Relaxed surfaces of Bi2Ge2O7 (Fd-3m)

Miller indices refer to the conventional cell with roughly a = 10.1 Å. A slab's termination, or an adsorbate's site, needn't be the most stable one. Unless it was free, the lattice is the bulk crystal's, which may come from another functional.

A (210) slab (20 Bi, 20 Ge and 70 O atoms), relaxed in r2SCAN with the first 45 atoms held:
110
Lattice="10.1594 0 0 -5.0797 11.3586 0 0 0 27.2763" pbc="T T F"
O 3.81 4.468 11.452
O 6.35 3.729 11.698
O 8.889 0.814 11.849
Bi 2.54 2.272 11.773
Ge 7.62 2.272 11.773
Bi 0 7.951 11.773
Ge 5.08 7.951 11.773
O 1.27 0.076 12.095
O -1.27 6.247 12.341
O 1.82 6.247 12.341
O 5.799 6.247 12.341
O 6.35 1.06 12.587
O 3.81 0.322 12.833
Bi 0 4.543 12.909
Ge 5.08 4.543 12.909
Ge -2.54 10.223 12.909
Bi 2.54 10.223 12.909
O -3.81 8.765 12.985
O 3.81 8.027 13.231
O 1.27 2.84 13.477
O 4.36 2.84 13.477
O 8.339 2.84 13.477
O -1.27 9.011 13.723
Bi 0 1.136 14.045
Ge 5.08 1.136 14.045
Bi -2.54 6.815 14.045
Ge 2.54 6.815 14.045
O 1.27 8.273 13.969
O 3.81 5.357 14.121
O 6.35 4.619 14.367
O -3.26 10.791 14.613
O 0.72 10.791 14.613
O 3.81 10.791 14.613
O 1.27 5.603 14.859
O -1.27 4.865 15.105
Bi 2.54 3.408 15.181
Ge 7.62 3.408 15.181
Ge 0 9.087 15.181
Bi 5.08 9.087 15.181
O 6.35 1.95 15.257
O 3.81 1.212 15.503
O -0.72 7.383 15.749
O 3.26 7.383 15.749
O 6.35 7.383 15.749
O 8.889 2.196 15.995
Bi 8.265 3.777 7.02
O 6.8 2.264 7.43
O 3.548 8.387 7.822
O 7.234 5.177 8.182
O 9.118 2.284 8.345
O 1.604 11.001 8.376
O -0.256 4.578 8.512
Ge 7.64 1.173 8.572
Bi 4.647 6.778 8.621
O -1.696 8.247 8.858
O 3.18 5.268 9.03
O 3.921 11.346 9.243
Bi 2.849 9.544 9.336
O -3.759 10.542 9.433
Bi -1.514 6.09 9.57
Ge -0.038 3.204 9.695
Bi 5.179 3.736 9.833
Ge -2.829 9.141 9.823
O 4.104 1.959 10.013
O 0.869 6.761 10.016
O 6.867 1.69 10.143
O 0.812 1.702 10.163
O 6.191 7.831 10.262
O 3.709 7.248 10.524
Ge 0.134 0.025 10.625
Ge 2.303 5.736 10.591
Bi 5.122 0.227 10.742
O 1.288 4.121 10.722
O 1.464 9.556 10.836
O -1.33 3.461 10.909
O 4.378 9.675 11.132
O -1.848 9.638 11.242
O 1.25 1.358 16.179
Ge 0.039 5.624 16.326
O -1.305 9.803 16.32
Ge -2.485 11.302 16.334
Bi 5.004 5.437 16.475
O 0.693 3.896 16.612
O 1.219 9.081 16.638
Bi 7.67 0.046 16.688
O 6.897 3.903 16.831
O 3.829 3.699 17.064
O -3.665 10.081 17.148
Ge 0.122 2.305 17.248
Bi -2.367 7.941 17.347
O 3.951 9.658 17.279
Ge 2.465 7.56 17.421
Bi 4.837 1.861 17.472
O 1.157 6.408 17.48
O -1.319 5.723 17.678
O 3.263 0.554 17.899
O 9.131 0.977 18.03
O 3.9 6.621 18.096
Ge 7.653 4.571 18.306
Ge 5.25 9.928 18.478
O 1.294 11.346 18.508
O 6.295 5.728 18.561
Bi 0.446 9.501 18.638
O 0.701 2.544 18.919
O 5.87 8.315 18.925
O 2.204 8.462 18.956
O 8.02 3.386 19.458
Ge 5.01 6.788 19.586
O 5.205 10.874 19.897
Bi 9.417 1.571 20.024

A (210) slab (20 Bi, 20 Ge and 70 O atoms), relaxed in r2SCAN with the first 45 atoms held:
110
Lattice="10.1594 0 0 -5.0797 11.3586 0 0 0 27.2763" pbc="T T F"
O 3.81 4.468 11.452
O 6.35 3.729 11.698
O 8.889 0.814 11.849
Bi 2.54 2.272 11.773
Ge 7.62 2.272 11.773
Bi 0 7.951 11.773
Ge 5.08 7.951 11.773
O 1.27 0.076 12.095
O -1.27 6.247 12.341
O 1.82 6.247 12.341
O 5.799 6.247 12.341
O 6.35 1.06 12.587
O 3.81 0.322 12.833
Bi 0 4.543 12.909
Ge 5.08 4.543 12.909
Ge -2.54 10.223 12.909
Bi 2.54 10.223 12.909
O -3.81 8.765 12.985
O 3.81 8.027 13.231
O 1.27 2.84 13.477
O 4.36 2.84 13.477
O 8.339 2.84 13.477
O -1.27 9.011 13.723
Bi 0 1.136 14.045
Ge 5.08 1.136 14.045
Bi -2.54 6.815 14.045
Ge 2.54 6.815 14.045
O 1.27 8.273 13.969
O 3.81 5.357 14.121
O 6.35 4.619 14.367
O -3.26 10.791 14.613
O 0.72 10.791 14.613
O 3.81 10.791 14.613
O 1.27 5.603 14.859
O -1.27 4.865 15.105
Bi 2.54 3.408 15.181
Ge 7.62 3.408 15.181
Ge 0 9.087 15.181
Bi 5.08 9.087 15.181
O 6.35 1.95 15.257
O 3.81 1.212 15.503
O -0.72 7.383 15.749
O 3.26 7.383 15.749
O 6.35 7.383 15.749
O 8.889 2.196 15.995
Bi 8.313 3.752 7.011
O 6.843 2.241 7.404
O 3.607 8.35 7.765
O 7.283 5.178 8.145
O 9.128 2.282 8.378
O 1.514 11.038 8.447
O -0.224 4.573 8.521
Ge 7.644 1.162 8.585
Bi 4.669 6.776 8.606
O -1.694 8.257 8.851
O 3.193 5.254 9.029
O 3.881 11.315 9.243
Bi 2.778 9.489 9.31
O -3.767 10.538 9.436
Bi -1.499 6.094 9.541
Ge -0.03 3.201 9.711
Bi 5.169 3.757 9.824
Ge -2.83 9.141 9.826
O 4.087 1.998 9.991
O 0.914 6.794 10.005
O 6.868 1.714 10.144
O 0.808 1.694 10.181
O 6.203 7.827 10.271
O 3.73 7.219 10.537
Ge 0.114 0.002 10.622
Ge 2.328 5.743 10.588
Bi 5.138 0.233 10.672
O 1.285 4.134 10.742
O -1.316 3.467 10.932
O 1.421 9.619 10.921
O -1.846 9.63 11.246
O 4.375 9.668 11.16
O 1.262 1.367 16.185
Ge 0.043 5.615 16.321
O -1.31 9.798 16.325
Ge -2.491 11.307 16.328
Bi 5.009 5.425 16.399
O 0.694 3.894 16.622
O 1.216 9.078 16.65
Bi 7.67 0.043 16.651
O 6.886 3.92 16.822
O 3.855 3.706 17.046
Ge 0.123 2.3 17.248
O -3.671 10.087 17.159
Bi -2.336 7.953 17.321
O 3.938 9.632 17.283
Ge 2.45 7.576 17.408
Bi 4.846 1.854 17.461
O 1.152 6.41 17.478
O -1.322 5.721 17.684
O 3.27 0.55 17.896
O 9.166 0.926 18.006
O 3.891 6.606 18.078
Ge 7.65 4.569 18.3
Ge 5.234 9.944 18.473
O 1.315 11.353 18.507
O 6.287 5.723 18.579
Bi 0.459 9.516 18.657
O 0.667 2.547 18.93
O 5.865 8.329 18.944
O 2.202 8.45 18.965
O 7.985 3.361 19.437
Ge 5.023 6.795 19.5
O 5.192 10.86 19.914
Bi 9.38 1.544 20.008

A (331) slab (20 Bi, 20 Ge and 70 O atoms), relaxed in r2SCAN with the first 43 atoms held:
110
Lattice="7.1838 0 0 3.5919 15.6567 0 0 0 26.6185" pbc="T T F"
Ge 3.592 5.768 11.144
Ge 7.184 5.768 11.144
Bi 5.388 13.597 11.144
Ge 8.98 13.597 11.144
O 5.388 5.068 11.309
O 3.203 12.45 11.814
O 7.573 12.45 11.814
O 1.796 2.596 11.891
O 5.388 2.06 12.018
O 3.981 7.327 12.222
O 6.795 7.327 12.222
Bi 3.592 0.824 12.309
Bi 7.184 0.824 12.309
Ge 5.388 8.652 12.309
Bi 8.98 8.652 12.309
O 3.981 9.978 12.396
O 6.795 9.978 12.396
O 5.388 15.245 12.6
O 8.98 14.709 12.727
O 3.203 4.855 12.804
O 7.573 4.855 12.804
O 5.388 12.237 13.309
Ge 1.796 3.708 13.474
Bi 5.388 3.708 13.474
Ge 3.592 11.537 13.474
Ge 7.184 11.537 13.474
O 8.98 10.836 13.64
O 3.203 2.561 14.144
O 7.573 2.561 14.144
O 5.388 8.364 14.222
O 1.796 7.828 14.348
Bi 3.592 6.592 14.64
Bi 7.184 6.592 14.64
O 3.203 13.095 14.552
O 7.573 13.095 14.552
Bi 5.388 14.421 14.64
Ge 8.98 14.421 14.64
O 3.981 0.089 14.727
O 6.795 0.089 14.727
O 5.388 5.356 14.931
O 1.796 4.821 15.057
O 3.981 10.623 15.135
O 6.795 10.623 15.135
Bi 7.799 4.09 6.863
O 1.594 5.826 7.285
O 5.352 7.012 7.252
Bi 4.07 5.472 7.632
O 5.907 4.127 7.857
O 1.728 2.966 8.199
O 6.926 9.003 8.313
O 4.092 9.139 8.251
O 5.348 0.377 8.437
Bi 8.568 7.657 8.702
O 5.352 15.242 8.694
Ge 5.433 8.025 8.771
Ge 3.563 0.143 9.075
Ge 7.134 0.116 9.065
O 4.072 6.584 9.486
O 6.815 6.756 9.608
O 5.543 11.995 9.578
O 8.853 12.672 9.586
Bi 5.562 3.223 9.843
Bi 3.826 10.513 9.824
Bi 7.428 11.014 9.887
O 3.212 1.635 9.959
O 7.448 1.616 9.962
Ge 1.846 3.044 10.008
O 3.241 4.232 10.105
O 7.555 4.186 10.213
O 9.085 9.323 10.18
O 5.308 8.956 10.475
O 10.412 14.743 10.494
O 7.508 14.812 10.537
O 1.808 6.452 11.016
O 5.388 2.433 15.622
Ge 5.389 9.553 15.67
Bi 8.978 9.775 15.689
Ge 7.153 1.633 15.831
Ge 3.603 1.713 15.777
O 1.803 0.988 16.058
O 6.83 8.302 16.347
O 3.886 8.279 16.36
O 9.016 14.065 16.481
Ge 1.797 4.442 16.792
O 3.177 3.254 16.856
O 7.563 3.26 16.858
Bi 5.499 4.404 17.088
O 5.318 13.938 17.117
O 3.132 5.713 17.295
O 7.577 5.728 17.266
O 5.375 10.433 17.277
O 4.025 0.825 17.373
O 6.722 0.768 17.418
Bi 3.499 12.644 17.538
Bi 7.089 12.412 17.682
O 8.923 10.947 17.793
Ge 8.977 15.231 17.85
Ge 3.642 7.367 17.883
Ge 7.061 7.478 17.921
O 5.376 6.613 18.022
Bi 2.078 0.083 18.179
O 8.912 7.915 18.202
O 7.485 14.43 18.712
O 10.134 14.222 18.841
Ge 5.385 10.052 19.023
O 3.947 8.571 19.187
O 6.672 8.729 19.186
Bi 9.262 9.776 19.547
O 3.913 11.035 19.488
O 6.554 11.369 19.465

A (211) slab (20 Bi, 20 Ge and 70 O atoms), relaxed in r2SCAN with the first 38 atoms held:
110
Lattice="7.1838 0 0 0 17.5966 0 0 0 24.8289" pbc="T T F"
O 1.796 0.416 10.79
O 1.796 13.613 10.79
O 3.981 1.882 11.153
O 6.795 1.882 11.153
O 3.981 6.281 11.153
O 6.795 6.281 11.153
Ge 0 0 11.378
Ge 3.592 0 11.378
Bi 0 8.798 11.378
Bi 3.592 8.798 11.378
O 0.389 11.316 11.602
O 3.203 11.316 11.602
O 0.389 15.715 11.602
O 3.203 15.715 11.602
O 5.388 3.984 11.965
O 5.388 17.181 11.965
O 1.796 3.666 12.414
Bi 1.796 5.866 12.414
Ge 5.388 5.866 12.414
O 1.796 8.065 12.414
Ge 1.796 14.664 12.414
Bi 5.388 14.664 12.414
O 5.388 7.747 12.864
O 5.388 12.147 12.864
O 0.389 0.416 13.227
O 3.203 0.416 13.227
O 0.389 13.613 13.227
O 3.203 13.613 13.227
Bi 0 2.933 13.451
Bi 3.592 2.933 13.451
Ge 0 11.731 13.451
Ge 3.592 11.731 13.451
O 3.981 5.45 13.676
O 6.795 5.45 13.676
O 3.981 9.849 13.676
O 6.795 9.849 13.676
O 1.796 11.316 14.039
O 1.796 15.715 14.039
O 3.905 12.63 6.516
O 0.896 8.824 6.98
Bi 6.338 7.595 7.282
O 5.233 16.746 7.32
Bi 4.034 3.464 7.411
O 3.22 9.776 7.51
Ge 3.325 11.453 7.542
O 3.256 5.374 7.625
O 0.216 5.831 7.579
O 2.447 2.156 8.012
Bi 4.403 14.698 7.965
O 2.48 15.4 8.255
Ge 1.845 8.763 8.438
Bi 1.983 0.012 8.558
Ge 5.44 0.177 8.682
O 5.488 1.914 8.691
O 5.367 6.397 8.95
O 3.181 12.168 9.128
O 3.073 7.719 9.186
O 0.34 7.809 9.24
O 0.424 12.236 9.182
Ge 3.622 5.96 9.303
Bi 0.501 14.413 9.318
Ge 7.112 5.803 9.381
O 4.115 3.95 9.531
O 6.82 3.976 9.641
O 6.874 17.225 9.56
O 3.951 17.326 9.571
O 1.8 5.374 9.938
O 1.755 9.905 9.898
O 5.457 14.384 9.936
Bi 1.677 3.131 10.093
O 5.403 9.733 10.185
Ge 5.415 2.925 10.414
Ge 1.802 11.743 10.398
Bi 5.497 11.769 10.467
Ge 5.415 8.806 14.415
Ge 1.802 17.585 14.431
Bi 5.497 17.558 14.362
O 5.403 1.999 14.644
Bi 1.677 8.6 14.736
O 1.755 1.826 14.931
O 1.8 6.357 14.891
O 5.457 14.944 14.892
O 6.82 7.756 15.188
O 4.115 7.781 15.298
O 3.951 12.002 15.257
O 6.874 12.103 15.269
Ge 7.112 5.928 15.448
Ge 3.622 5.771 15.526
Bi 0.501 14.914 15.511
O 0.34 3.922 15.589
O 3.073 4.012 15.643
O 0.424 17.092 15.647
O 3.181 17.16 15.701
O 5.367 5.334 15.879
O 5.488 9.817 16.138
Ge 5.44 11.554 16.146
Bi 1.983 11.719 16.271
Ge 1.845 2.968 16.391
O 2.48 13.927 16.573
O 2.447 9.575 16.817
Bi 4.403 14.63 16.864
O 0.216 5.9 17.25
O 3.256 6.357 17.204
Ge 3.325 0.278 17.287
O 3.22 1.955 17.319
Bi 4.034 8.267 17.418
Bi 6.338 4.136 17.547
O 5.233 12.582 17.508
O 0.896 2.907 17.849
O 3.905 16.697 18.313
